Relaxed point defects in Al2Mo3O12 (Pbcn)

Each is one defect in a periodic cell, named by the atoms that it adds and removes. Nearby atoms may have rearranged, and its site needn't be the most stable one. Unless it was free, the lattice is the bulk crystal's, which may come from another functional.

One interstitial Al atom (Al9Mo12O48, charge +2, atomic moments summing to 0.9 μB), loosely relaxed in r2SCAN:
69
Lattice="0 9.0476 0 0 0 9.1303 12.541 0 0" pbc="T T T"
Al 1.609 2.256 0.235
Al 4.747 6.815 0.345
O 9.493 1.965 0.389
O 12.466 1.49 0.535
O 6.582 6.251 0.632
O 10.618 8.122 0.781
Mo 10.925 0.781 0.924
O 11.756 5.781 1.036
Mo 8.128 5.613 1.12
O 8.12 3.79 1.236
O 1.163 3.718 1.37
O 5.181 8.386 1.401
O 7.39 1.449 1.565
O 2.237 1.307 1.799
O 4.25 5.826 1.834
Al 8.894 2.41 2.159
Mo 12.531 4.732 2.193
Mo 6.235 0.305 2.408
O 10.27 1.321 2.65
O 8.474 6.111 2.748
O 11.25 3.682 2.883
O 0.784 5.694 3.426
O 7.251 8.323 3.357
Mo 1.831 0.919 3.463
O 5.295 1.268 3.5
Mo 4.468 5.44 3.539
O 1.75 8.222 3.658
O 0.239 1.612 3.789
O 4.397 3.697 3.77
O 9.002 2.853 4.001
O 6.063 6.042 4.015
Al 11.089 2.237 4.112
Al 7.743 6.804 4.372
O 3.21 6.19 4.49
O 2.979 1.585 4.63
O 9.448 7.442 4.668
Al 1.467 6.776 4.832
Al 4.655 2.273 4.951
O 6.48 3.02 5.201
O 12.265 7.484 5.166
O 10.656 0.887 5.308
O 8.162 5.255 5.376
O 11.525 3.349 5.53
Mo 8.099 3.523 5.475
Mo 10.72 8.183 5.613
O 7.121 7.695 5.875
O 1.131 5.271 5.953
O 5.259 0.867 6.083
O 2.127 7.723 6.335
O 4.19 3.278 6.435
Mo 12.508 4.23 6.742
Mo 6.287 8.788 6.958
O 8.526 3.018 7.127
O 10.431 7.835 7.314
O 11.417 5.306 7.603
O 7.486 0.624 7.947
O 0.84 3.198 7.874
O 5.289 7.839 8.016
Mo 1.861 8.102 8.034
Mo 4.587 3.598 8.116
O 1.994 0.796 8.25
O 4.607 5.326 8.343
O 6.199 2.934 8.549
O 0.245 7.544 8.452
Al 7.882 2.222 8.7
Al 11.085 6.758 8.722
O 3.331 2.92 9.122
O 9.34 6.077 9.088
O 3.012 7.314 9.116

One interstitial Mo atom (Al8Mo13O48, charge +6), loosely relaxed in r2SCAN:
69
Lattice="0 9.0476 0 0 0 9.1303 12.541 0 0" pbc="T T T"
O 3.07 7.002 0.019
O 9.519 1.439 0.074
Al 1.423 1.941 0.097
O 9.322 6.226 0.157
Al 4.838 6.763 0.309
O 6.458 5.994 0.383
O 12.332 1.696 0.718
O 8.106 3.696 0.67
O 10.99 8.195 0.92
Mo 8.029 5.424 1.01
Mo 10.795 0.87 1.139
O 6.908 1.374 1.111
O 11.694 5.649 1.099
Mo 3.512 3.77 1.36
O 1.857 4.365 1.448
O 5.146 8.137 1.434
O 2.254 1.907 1.841
O 4.322 5.421 1.963
Mo 6.264 0.183 2.25
Mo 0.109 4.902 2.293
O 10.487 1.289 2.813
O 8.112 5.717 2.754
O 7.481 8.231 3.005
O 4.218 3.364 3.078
O 11.725 3.696 3.098
O 0.679 6.076 3.409
Mo 1.881 1.09 3.538
O 5.296 0.886 3.578
O 1.947 8.403 3.738
O 0.301 1.56 3.996
Mo 4.493 5.205 3.956
O 5.856 6.185 4.139
Al 7.808 6.838 4.248
Al 11.032 2.279 4.321
O 9.4 3.162 4.447
O 3.137 6.116 4.377
O 3.003 1.85 4.662
Al 4.838 2.166 4.704
O 9.438 7.439 4.709
O 6.479 3.006 4.78
Al 1.374 6.955 4.92
O 12.29 7.688 5.25
O 10.589 0.913 5.475
Mo 8.062 3.633 5.463
O 7.898 5.393 5.454
O 6.804 8.15 5.578
Mo 10.671 8.222 5.702
O 11.794 3.228 5.753
O 4.371 4.042 5.788
O 1.082 5.361 5.959
O 2.296 7.641 6.362
O 4.873 1.511 6.502
Mo 0.08 4.25 6.893
Mo 6.019 8.982 6.873
O 8.37 3.019 7.084
O 10.444 7.821 7.398
Mo 4.557 3.379 7.525
O 11.419 5.209 7.725
O 7.237 0.757 7.778
O 5.237 7.783 7.878
O 6.142 3.288 8
O 1.142 3.284 8.057
Mo 1.911 7.818 8.074
O 1.955 0.51 8.397
O 0.326 7.228 8.432
Al 7.952 2.191 8.79
O 4.109 4.74 8.758
Al 11.021 6.772 8.795
O 3.625 2.491 9.076

One interstitial Mo atom (Al8Mo13O48, charge +5, atomic moments summing to 0.9 μB), loosely relaxed in r2SCAN:
69
Lattice="0 9.0476 0 0 0 9.1303 12.541 0 0" pbc="T T T"
O 9.544 1.475 0.062
Al 1.484 2.007 0.111
O 9.323 6.24 0.187
Al 4.815 6.695 0.272
O 6.485 6.021 0.458
O 12.37 1.703 0.71
O 8.115 3.692 0.687
O 10.993 8.219 0.904
Mo 8.044 5.417 1.05
Mo 10.824 0.898 1.12
O 6.958 1.321 1.113
O 11.687 5.659 1.074
Mo 3.526 3.905 1.367
O 5.115 8.139 1.36
O 1.802 4.375 1.452
O 2.263 1.905 1.86
O 4.225 5.513 2.005
Mo 6.239 0.142 2.219
Mo 0.099 4.924 2.282
O 10.508 1.304 2.796
O 8.141 5.676 2.799
O 7.423 8.161 2.99
O 4.301 3.413 3.073
O 11.725 3.706 3.086
O 0.648 6.104 3.401
O 5.286 0.899 3.524
Mo 1.891 1.1 3.531
O 1.929 8.407 3.709
O 0.312 1.584 4.002
Mo 4.445 5.166 4.089
O 5.833 6.134 4.177
Al 11.062 2.284 4.307
Al 7.77 6.807 4.269
O 3.081 6.119 4.42
O 9.452 3.173 4.471
O 3.027 1.836 4.648
Al 4.871 2.199 4.674
O 9.415 7.43 4.702
O 6.59 2.895 4.803
Al 1.37 6.974 4.9
O 12.269 7.689 5.244
O 10.584 0.91 5.45
Mo 8.1 3.612 5.488
O 7.886 5.37 5.478
O 6.836 8.113 5.55
O 4.416 3.975 5.667
Mo 10.649 8.221 5.689
O 11.8 3.233 5.75
O 1.059 5.394 5.961
O 2.265 7.698 6.341
O 4.938 1.45 6.431
Mo 0.049 4.285 6.889
Mo 6.051 8.943 6.852
O 8.371 3.012 7.124
O 10.414 7.837 7.391
Mo 4.599 3.263 7.571
O 11.366 5.245 7.694
O 7.276 0.689 7.774
O 5.256 7.731 7.838
O 1.073 3.33 8.066
Mo 1.885 7.865 8.054
O 6.13 3.064 8.174
O 1.934 0.555 8.382
O 0.302 7.257 8.412
Al 7.936 2.176 8.8
Al 11.008 6.79 8.787
O 4.235 4.789 8.859
O 3.482 2.61 9.034
O 3.049 7.042 9.102

O in place of one Al atom (Al7Mo12O49, charge +1), loosely relaxed in r2SCAN:
68
Lattice="0 9.0476 0 0 0 9.1303 12.541 0 0" pbc="T T T"
O 9.483 5.875 0.037
O 9.327 1.533 0.198
Al 4.816 6.817 0.209
O 3.503 2.354 0.439
O 6.596 6.21 0.435
O 2.291 1.908 0.596
O 12.071 1.477 0.805
O 7.816 3.684 0.924
O 6.784 1.287 0.985
Mo 8.077 5.426 1.006
O 10.719 8.061 0.953
O 11.889 5.308 1.053
Mo 10.581 0.797 1.246
O 2.337 0.868 1.485
O 5.048 8.153 1.502
O 4.175 5.683 1.573
Mo 6.155 0.248 2.244
O 1.314 3.261 2.315
Mo 0.087 4.575 2.479
O 8.354 5.879 2.684
O 10.337 1.289 2.96
O 7.46 8.388 3.005
O 0.83 5.979 3.221
Mo 4.449 5.523 3.315
Mo 1.693 1.224 3.388
O 5.267 1.215 3.421
O 11.409 3.829 3.509
O 4.531 3.798 3.65
O 5.97 6.28 3.739
O 1.818 8.557 3.695
O 0.141 1.551 4.049
Al 7.717 6.886 4.173
O 3.18 6.305 4.256
O 2.889 1.923 4.419
Al 10.986 2.233 4.497
Al 1.472 6.897 4.696
O 9.43 7.397 4.653
Al 4.759 2.336 4.793
O 9.397 2.994 4.974
O 12.281 7.522 5.069
O 6.531 2.858 5.163
O 7.865 5.388 5.343
O 10.652 0.761 5.599
O 1.116 5.274 5.646
O 6.981 7.965 5.558
Mo 7.976 3.683 5.742
Mo 10.71 8.051 5.673
O 4.899 0.901 6.008
O 12.056 2.998 6.033
O 4.08 3.454 6.162
O 2.085 7.651 6.297
Mo 6.161 8.953 6.756
Mo 0.442 4.233 6.867
O 10.517 7.524 7.342
O 8.1 3.466 7.495
O 7.318 0.975 7.555
O 11.835 5.225 7.731
O 1.901 0.842 7.94
Mo 3.992 3.746 7.87
O 1.913 3.755 7.882
O 5.421 7.909 7.952
Mo 1.821 8.132 7.982
O 4.31 5.441 8.1
O 5.474 3.026 8.404
O 0.297 7.504 8.612
Al 7.718 2.257 8.864
Al 11.17 6.643 8.92
O 3.091 7.515 9.03

O in place of one Al atom (Al7Mo12O49, charge -1), loosely relaxed in r2SCAN:
68
Lattice="0 9.0476 0 0 0 9.1303 12.541 0 0" pbc="T T T"
O 9.284 1.451 0.134
O 9.552 5.958 0.195
Al 4.951 6.745 0.237
O 1.744 1.45 0.273
O 6.76 6.323 0.626
O 11.94 1.689 0.876
O 7.923 3.688 0.924
O 12.128 5.444 0.869
O 6.92 1.125 1.046
O 10.907 8.088 0.957
Mo 8.181 5.422 1.144
Mo 10.545 0.797 1.208
O 2.249 0.75 1.444
O 4.364 5.602 1.594
O 4.999 8.121 1.599
Mo 6.167 0.193 2.316
O 1.331 3.329 2.278
Mo 0.073 4.554 2.341
O 10.184 1.163 2.919
O 8.428 5.804 2.85
O 11.217 3.72 3.03
O 7.409 8.291 3.147
Mo 1.657 1.114 3.25
Mo 4.458 5.482 3.351
O 0.613 5.85 3.422
O 5.361 1.273 3.451
O 1.689 8.466 3.714
O 0.08 1.559 3.827
O 4.465 3.779 3.753
O 5.991 6.163 3.862
O 3.131 6.321 4.157
O 2.894 1.789 4.28
Al 10.901 2.275 4.26
Al 7.74 6.815 4.296
O 9.205 2.907 4.684
Al 1.434 6.843 4.758
O 9.431 7.434 4.792
Al 4.647 2.31 4.89
O 6.424 2.932 5.322
O 12.295 7.562 5.283
O 10.68 0.859 5.518
O 11.698 3.336 5.547
O 7.95 5.353 5.45
Mo 7.993 3.62 5.733
O 6.947 7.785 5.697
Mo 10.709 8.169 5.771
O 1.288 5.401 5.915
O 4.946 0.788 5.966
O 3.961 3.224 6.333
O 2.247 7.791 6.29
Mo 0.038 4.371 6.702
Mo 6.194 8.91 6.809
O 8.37 3.345 7.436
O 7.455 0.895 7.455
O 11.434 5.492 7.489
O 10.465 7.858 7.488
O 0.796 3.406 7.856
Mo 4.523 3.734 7.968
O 4.946 5.478 8.021
Mo 1.999 8.044 7.997
O 5.44 8.057 8.144
O 2.386 0.831 8.26
O 5.963 2.791 8.434
O 0.4 7.569 8.467
Al 7.684 2.239 8.828
Al 11.214 6.697 8.881
O 3.132 7.148 8.966
O 3.338 3.488 9.126

O in place of one Al atom (Al7Mo12O49, charge -3), loosely relaxed in r2SCAN:
68
Lattice="0 9.0476 0 0 0 9.1303 12.541 0 0" pbc="T T T"
O 9.262 1.45 0.087
O 9.335 6.202 0.088
Al 4.742 6.811 0.248
O 1.836 0.756 0.446
O 11.969 1.662 0.497
O 6.533 6.095 0.609
O 8.137 3.724 0.838
O 11.761 5.575 1.001
O 10.752 8.162 1.035
Mo 10.607 0.902 1.119
O 6.896 1.383 1.061
Mo 8.102 5.466 1.08
O 5.215 8.196 1.483
O 4.153 5.789 1.734
O 1.955 0.481 1.816
O 1.416 3.948 2.043
Mo 6.321 0.25 2.266
Mo 0.072 4.913 2.431
O 10.397 1.449 2.807
O 8.347 5.775 2.807
O 7.636 8.334 2.975
O 0.685 6.315 3.346
O 11.492 3.895 3.392
Mo 4.492 5.484 3.426
O 5.487 1.143 3.524
Mo 1.793 0.882 3.558
O 4.848 3.773 3.663
O 5.944 6.414 3.836
O 0.231 1.577 3.971
O 3.094 1.906 4.174
Al 7.765 6.84 4.234
Al 11.051 2.326 4.315
O 2 8.376 4.329
O 3.154 6.008 4.417
O 9.294 3.047 4.564
Al 4.772 2.294 4.846
O 9.489 7.234 4.753
Al 1.462 6.724 5.001
O 10.54 0.766 5.315
O 6.595 2.71 5.305
O 7.778 5.338 5.417
O 12.277 7.55 5.422
O 0.919 5.069 5.574
O 7.105 7.975 5.56
Mo 8.066 3.607 5.667
Mo 10.665 8.123 5.761
O 4.915 0.77 6.027
O 11.55 3.021 5.955
O 4.14 3.304 6.234
O 2.099 7.105 6.656
Mo 12.434 4.322 6.815
Mo 6.212 8.885 6.776
O 1.811 0.649 7.198
O 8.582 3.276 7.32
O 11.304 5.548 7.497
O 10.313 7.963 7.481
O 7.328 0.92 7.581
O 0.89 3.721 8.033
Mo 4.516 3.665 7.96
O 5.567 7.793 7.973
Mo 1.816 8.217 8.063
O 4.429 5.42 8.232
O 6.203 3.184 8.269
O 0.206 7.617 8.584
Al 7.759 2.327 8.769
Al 11.129 6.829 8.885
O 3.579 2.822 9.07
O 3.186 7.61 9.089

O in place of one Al atom (Al7Mo12O49, charge -2, atomic moments summing to 0.9 μB), loosely relaxed in r2SCAN:
68
Lattice="0 9.0476 0 0 0 9.1303 12.541 0 0" pbc="T T T"
O 9.348 1.5 0.056
O 9.328 6.219 0.066
Al 4.744 6.837 0.25
O 12.101 1.55 0.545
O 1.779 0.887 0.625
O 6.524 6.099 0.606
O 8.161 3.74 0.835
O 11.752 5.527 0.959
O 10.767 8.146 1.015
Mo 10.649 0.879 1.1
O 6.951 1.392 1.085
Mo 8.102 5.482 1.071
O 5.204 8.24 1.467
O 4.132 5.833 1.729
O 2.049 0.432 1.856
O 1.381 3.895 2.05
Mo 6.311 0.28 2.277
Mo 0.049 4.893 2.404
O 10.429 1.433 2.784
O 8.337 5.805 2.798
O 7.598 8.353 3.013
O 0.668 6.337 3.267
O 11.478 3.887 3.385
Mo 4.476 5.504 3.418
O 5.434 1.186 3.507
Mo 1.798 0.943 3.665
O 4.802 3.787 3.678
O 5.92 6.427 3.853
O 0.234 1.595 4.007
Al 7.754 6.848 4.236
O 3.061 1.955 4.29
Al 10.987 2.336 4.315
O 3.111 6.034 4.365
O 1.997 8.42 4.364
O 9.272 3.051 4.543
O 9.498 7.217 4.752
Al 4.814 2.325 4.887
Al 1.412 6.674 4.919
O 10.524 0.752 5.28
O 6.598 2.724 5.315
O 7.77 5.352 5.412
O 12.305 7.557 5.402
O 0.884 5.029 5.506
O 7.121 7.981 5.58
Mo 8.068 3.627 5.666
Mo 10.674 8.114 5.737
O 4.931 0.782 6.033
O 11.531 2.989 5.952
O 4.158 3.317 6.274
O 2.131 6.996 6.571
Mo 12.416 4.303 6.784
Mo 6.227 8.892 6.79
O 1.802 0.571 7.234
O 8.578 3.291 7.316
O 11.296 5.535 7.464
O 10.364 7.967 7.465
O 7.342 0.917 7.613
Mo 1.828 8.073 7.941
O 0.888 3.712 7.995
Mo 4.521 3.667 8.003
O 5.552 7.787 7.961
O 6.204 3.188 8.316
O 4.371 5.421 8.28
O 0.242 7.55 8.582
Al 7.789 2.337 8.782
Al 11.118 6.798 8.859
O 3.585 2.777 9.083
O 3.182 7.707 9.066

O in place of one Mo atom (Al8Mo11O49, charge +2), loosely relaxed in r2SCAN:
68
Lattice="0 9.0476 0 0 0 9.1303 12.541 0 0" pbc="T T T"
O 3.032 7.434 0.039
Al 1.44 2.273 0.081
Al 4.824 6.808 0.234
O 9.549 6.213 0.362
O 6.621 6.225 0.491
O 12.248 1.944 0.701
O 8.046 3.78 0.734
O 10.873 8.424 0.718
Mo 10.718 1.114 1.015
O 7.076 1.337 1.13
Mo 8.097 5.487 1.095
O 5.115 8.277 1.354
O 4.242 5.771 1.689
O 2.538 0.901 1.789
O 2.033 2.319 1.851
O 0.083 5.172 1.866
Mo 6.23 0.257 2.234
O 12.528 4.202 2.649
O 10.354 1.488 2.703
O 8.154 5.672 2.842
O 7.385 8.212 2.992
O 11.315 3.956 3.107
O 5.311 1.151 3.45
Mo 4.296 5.425 3.394
Mo 1.831 1.106 3.547
O 4.516 3.711 3.561
O 2.241 5.743 3.692
O 0.204 1.694 3.887
O 5.784 6.186 3.9
O 1.837 8.441 3.979
Al 7.573 6.796 4.23
Al 11.004 2.272 4.28
O 2.969 1.882 4.594
O 9.408 3.118 4.551
O 9.351 7.337 4.569
Al 4.825 2.301 4.819
O 3.187 6.185 4.806
O 12.186 7.382 4.89
O 6.605 2.815 5.045
Al 1.43 6.945 4.998
O 10.623 0.766 5.231
O 7.816 5.388 5.449
Mo 10.648 8.078 5.452
Mo 8.063 3.65 5.569
O 6.954 7.933 5.558
O 11.686 3.201 5.769
O 0.921 5.393 5.932
O 4.977 0.932 6.087
O 4.303 3.5 6.165
O 1.93 7.742 6.544
Mo 6.165 8.883 6.802
Mo 12.397 4.365 6.874
O 8.355 3.241 7.248
O 10.446 7.855 7.2
O 11.16 5.364 7.627
O 7.363 0.785 7.673
Mo 4.438 3.629 7.914
O 5.321 7.8 7.892
O 0.788 3.574 8.159
O 4.39 5.343 8.286
Mo 1.669 7.986 8.257
O 1.423 0.68 8.399
O 5.975 2.953 8.411
O 3.132 2.734 8.71
Al 10.933 6.959 8.67
O 0.225 7.061 8.742
Al 7.71 2.29 8.764
O 9.47 1.726 9.094

O in place of one Mo atom (Al8Mo11O49, charge +4), loosely relaxed in r2SCAN:
68
Lattice="0 9.0476 0 0 0 9.1303 12.541 0 0" pbc="T T T"
O 3.126 2.984 0.029
Al 1.422 2.345 0.082
O 3.083 7.22 0.13
O 9.525 1.661 0.208
Al 4.887 6.797 0.33
O 12.296 1.638 0.525
O 6.648 6.291 0.623
O 10.831 8.256 0.672
O 8.004 3.783 0.895
O 11.674 5.627 0.926
Mo 10.805 0.883 1.093
Mo 8.157 5.528 1.063
O 7.122 1.263 1.166
O 1.063 3.65 1.409
O 5.113 8.291 1.548
O 4.36 5.718 1.822
Mo 12.275 4.533 2.099
Mo 6.251 0.322 2.351
O 2.687 1.931 2.53
O 11.046 3.445 2.675
O 8.497 5.942 2.756
O 10.017 1.002 2.918
O 11.506 0.898 3.062
O 7.413 8.37 3.217
O 2.438 1.075 3.421
O 1.162 6.51 3.383
O 5.416 1.434 3.468
O 0.21 5.589 3.645
Mo 4.515 5.564 3.553
O 4.314 3.867 3.97
O 6.097 6.145 4.001
Al 10.791 2.276 4.249
Al 7.91 6.897 4.274
O 3.242 6.591 4.369
O 9.684 7.548 4.546
O 3.031 1.192 4.56
O 9.247 3.002 4.675
Al 4.892 2.394 4.959
O 11.954 3.353 5.179
Al 1.679 6.947 5.229
O 6.501 3.19 5.341
O 0.028 7.743 5.27
O 10.79 0.98 5.533
O 8.222 5.5 5.478
Mo 10.886 8.267 5.602
O 7.207 7.866 5.737
Mo 8.095 3.774 5.765
O 5.215 0.865 5.989
O 1.344 5.363 6.02
O 4.03 3.14 6.437
Mo 0.072 4.263 6.571
O 2.385 7.907 6.556
Mo 6.34 8.873 6.884
O 10.498 7.791 7.236
O 8.408 3.361 7.448
O 11.428 5.252 7.391
O 7.514 0.846 7.702
O 0.798 3.164 7.73
O 5.423 7.902 8.037
Mo 4.43 3.58 8.112
O 4.602 5.322 8.288
Mo 1.917 8.042 8.263
O 5.956 2.839 8.529
O 0.331 7.306 8.457
Al 11.063 6.737 8.619
O 1.942 0.696 8.722
Al 7.771 2.312 8.888
O 9.396 6.123 9.084

O in place of one Mo atom (Al8Mo11O49, charge -2), loosely relaxed in r2SCAN:
68
Lattice="0 9.0476 0 0 0 9.1303 12.541 0 0" pbc="T T T"
Al 4.951 6.729 0.281
Al 1.577 2.06 0.399
O 12.295 1.568 0.467
O 8.201 3.834 0.647
O 6.606 6.06 0.652
O 10.663 8.342 0.92
Mo 10.731 1.05 1.025
Mo 8.391 5.585 0.983
O 7.171 1.379 1.117
O 10.297 5.659 1.084
O 5.244 8.271 1.36
O 2.165 0.65 1.584
O 4.154 5.805 1.759
O 1.513 2.715 2.135
Mo 6.364 0.271 2.219
O 10.573 1.686 2.675
O 0.111 4.565 2.847
O 8.215 5.807 2.784
O 0.8 5.667 3.11
O 7.58 8.354 3.051
Mo 1.791 1.074 3.348
O 5.454 1.196 3.402
Mo 4.412 5.514 3.464
O 4.699 3.797 3.746
O 1.745 8.365 3.843
O 11.889 4.17 3.894
O 5.828 6.446 3.925
O 0.26 1.58 4.136
Al 7.7 6.811 4.182
O 3.111 1.725 4.328
Al 11.168 2.336 4.36
O 3.029 6.071 4.424
O 9.503 3.162 4.559
Al 4.814 2.238 4.822
O 9.434 7.22 4.753
Al 1.404 6.801 4.871
O 12.213 7.402 5.005
O 6.655 2.701 5.135
O 10.533 0.773 5.188
O 7.752 5.33 5.373
Mo 8.107 3.621 5.542
O 7.14 7.943 5.584
Mo 10.702 8.107 5.57
O 5.037 0.783 6.038
O 0.963 5.222 5.951
O 11.671 3.029 6.095
O 4.19 3.251 6.304
O 1.944 7.569 6.473
Mo 6.285 8.84 6.818
Mo 12.492 4.269 7.049
O 8.446 3.271 7.221
O 10.66 7.943 7.319
O 7.408 0.851 7.665
O 11.275 5.359 7.721
O 5.502 7.716 7.909
Mo 4.458 3.537 8.033
O 1.718 0.74 8.181
Mo 1.758 8.008 8.182
O 0.918 3.496 8.33
O 4.447 5.269 8.302
O 6.056 2.951 8.433
O 8.82 6.746 8.706
Al 7.825 2.367 8.772
O 0.266 7.288 8.796
Al 10.658 6.816 8.869
O 3.167 7.399 9.037
O 9.52 1.689 9.056
O 3.286 2.714 9.07

O in place of one Mo atom (Al8Mo11O49, charge -4), loosely relaxed in r2SCAN:
68
Lattice="0 9.0476 0 0 0 9.1303 12.541 0 0" pbc="T T T"
Al 4.882 6.736 0.285
Al 1.605 1.939 0.402
O 12.27 1.6 0.53
O 8.137 3.832 0.643
O 6.545 6.086 0.672
O 10.639 8.332 0.911
Mo 8.346 5.583 0.966
Mo 10.717 1.047 1.056
O 7.171 1.37 1.068
O 10.206 5.669 1.068
O 5.205 8.326 1.333
O 1.904 0.356 1.41
O 4.07 5.929 1.811
O 1.821 2.617 2.069
Mo 6.37 0.275 2.185
O 10.501 1.666 2.693
O 8.199 5.789 2.767
O 7.579 8.326 2.98
O 12.401 5.05 3.054
Mo 1.816 1.087 3.18
O 5.55 1.229 3.401
Mo 4.389 5.556 3.499
O 1.17 5.43 3.57
O 4.649 3.818 3.716
O 1.795 8.373 3.804
O 5.888 6.389 3.884
O 0.273 1.572 3.957
O 11.64 4.263 4.048
O 3.169 1.645 4.245
Al 7.727 6.809 4.157
Al 11.288 2.483 4.352
O 9.447 3.047 4.611
O 3.226 6.213 4.645
Al 1.437 6.823 4.745
O 9.424 7.341 4.671
Al 4.77 2.26 4.777
O 12.215 7.377 4.978
O 6.605 2.781 5.146
O 10.678 0.801 5.189
O 7.835 5.364 5.37
O 7.114 7.952 5.534
Mo 10.741 8.132 5.533
Mo 8.099 3.63 5.554
O 5.065 0.807 6.041
O 11.738 2.953 6.188
O 1.031 5.169 6.194
O 4.168 3.261 6.269
O 1.826 7.579 6.479
Mo 6.294 8.835 6.8
O 8.448 3.286 7.233
Mo 12.511 4.214 7.169
O 10.64 7.923 7.283
O 7.44 0.837 7.634
O 11.256 5.323 7.806
O 5.522 7.707 7.895
O 1.641 0.775 8.041
Mo 4.461 3.488 8.002
Mo 1.708 8.042 8.181
O 6.079 2.925 8.354
O 0.966 3.446 8.441
O 4.409 5.205 8.371
Al 7.842 2.368 8.749
O 8.767 6.75 8.672
Al 10.633 6.809 8.831
O 0.228 7.307 8.796
O 3.182 7.409 8.936
O 3.368 2.539 8.993
O 9.521 1.702 9.06

O in place of one Mo atom (Al8Mo11O49, charge +1, atomic moments summing to 0.9 μB), loosely relaxed in r2SCAN:
68
Lattice="0 9.0476 0 0 0 9.1303 12.541 0 0" pbc="T T T"
O 3.039 7.429 0.026
Al 1.398 2.286 0.083
Al 4.818 6.809 0.245
O 9.506 6.232 0.303
O 6.613 6.224 0.509
O 12.238 1.884 0.689
O 8.034 3.78 0.748
O 10.875 8.385 0.717
Mo 10.704 1.074 1.023
O 7.056 1.344 1.14
Mo 8.1 5.491 1.096
O 5.113 8.278 1.365
O 4.251 5.771 1.697
O 2.575 0.844 1.789
O 2.041 2.253 1.842
O 0.093 5.154 1.843
Mo 6.224 0.262 2.247
O 10.323 1.347 2.709
O 0.041 4.134 2.655
O 8.18 5.703 2.838
O 7.391 8.233 3.003
O 11.247 3.886 3.104
Mo 4.305 5.432 3.407
Mo 1.84 1.09 3.539
O 5.303 1.154 3.463
O 4.529 3.717 3.572
O 2.298 5.761 3.717
O 0.211 1.64 3.874
O 5.802 6.192 3.899
O 1.871 8.422 3.969
Al 11.019 2.375 4.168
Al 7.602 6.806 4.239
O 2.964 1.887 4.595
O 9.339 3.06 4.563
O 9.354 7.395 4.586
Al 4.799 2.303 4.833
O 3.242 6.2 4.855
O 12.203 7.442 4.908
Al 1.433 6.936 4.977
O 6.571 2.825 5.076
O 10.655 0.828 5.207
O 7.835 5.395 5.446
Mo 10.665 8.149 5.45
Mo 8.043 3.645 5.584
O 6.956 7.939 5.567
O 11.663 3.208 5.773
O 0.914 5.406 5.917
O 4.964 0.927 6.101
O 4.271 3.491 6.185
O 1.95 7.749 6.525
Mo 6.163 8.886 6.809
Mo 12.378 4.376 6.852
O 10.473 7.911 7.201
O 8.345 3.248 7.269
O 11.142 5.384 7.606
O 7.357 0.79 7.681
Mo 4.43 3.634 7.93
O 5.333 7.798 7.903
O 0.76 3.554 8.123
Mo 1.686 8 8.235
O 4.407 5.351 8.286
O 1.463 0.699 8.38
O 5.962 2.944 8.432
O 3.108 2.781 8.737
Al 10.941 6.955 8.656
O 0.234 7.09 8.693
Al 7.713 2.294 8.777
O 9.443 1.695 9.11

O in place of one Mo atom (Al8Mo11O49, charge -1, atomic moments summing to 2.6 μB), loosely relaxed in r2SCAN:
68
Lattice="0 9.0476 0 0 0 9.1303 12.541 0 0" pbc="T T T"
Al 1.599 2.055 0.271
Al 4.879 6.746 0.278
O 12.319 1.595 0.425
O 8.146 3.796 0.726
O 6.6 6.076 0.662
O 10.7 8.372 0.935
Mo 10.765 1.087 1.026
O 10.263 5.724 1.022
O 7.153 1.333 1.108
Mo 8.266 5.518 1.059
O 5.207 8.258 1.374
O 2.135 0.629 1.574
O 4.154 5.806 1.753
O 1.692 2.609 2.027
Mo 6.356 0.234 2.226
O 10.62 1.741 2.665
O 8.213 5.715 2.832
O 0.078 4.631 2.968
O 7.568 8.263 3.002
O 0.705 5.814 3.179
Mo 1.796 1.044 3.373
O 5.497 1.162 3.44
Mo 4.405 5.49 3.46
O 4.673 3.763 3.699
O 11.692 4.297 3.919
O 5.844 6.383 3.93
O 1.706 8.358 3.86
O 0.302 1.684 4.1
Al 7.689 6.795 4.225
O 3.126 1.682 4.334
Al 11.174 2.404 4.364
O 3.039 6.069 4.417
O 9.471 3.141 4.593
O 9.419 7.257 4.735
Al 4.825 2.246 4.815
Al 1.36 6.743 4.818
O 12.2 7.42 5.109
O 10.589 0.791 5.152
O 6.643 2.735 5.161
O 7.775 5.348 5.434
Mo 8.102 3.628 5.589
O 7.102 7.955 5.578
Mo 10.679 8.138 5.58
O 0.978 5.175 5.9
O 5.024 0.817 6.075
O 11.664 3.017 6.12
O 4.207 3.3 6.264
O 1.936 7.509 6.457
Mo 6.263 8.848 6.824
Mo 12.516 4.263 7.027
O 8.449 3.272 7.269
O 10.589 8.003 7.34
O 7.429 0.819 7.665
O 11.349 5.396 7.72
O 5.501 7.719 7.93
Mo 4.483 3.542 7.994
O 1.721 0.725 8.095
Mo 1.744 7.998 8.134
O 0.971 3.5 8.294
O 4.456 5.269 8.315
O 6.077 2.948 8.403
Al 7.814 2.32 8.772
O 8.962 6.584 8.78
Al 10.856 6.906 8.834
O 0.229 7.314 8.777
O 3.322 2.657 8.977
O 3.127 7.406 9.032
O 9.524 1.718 9.091
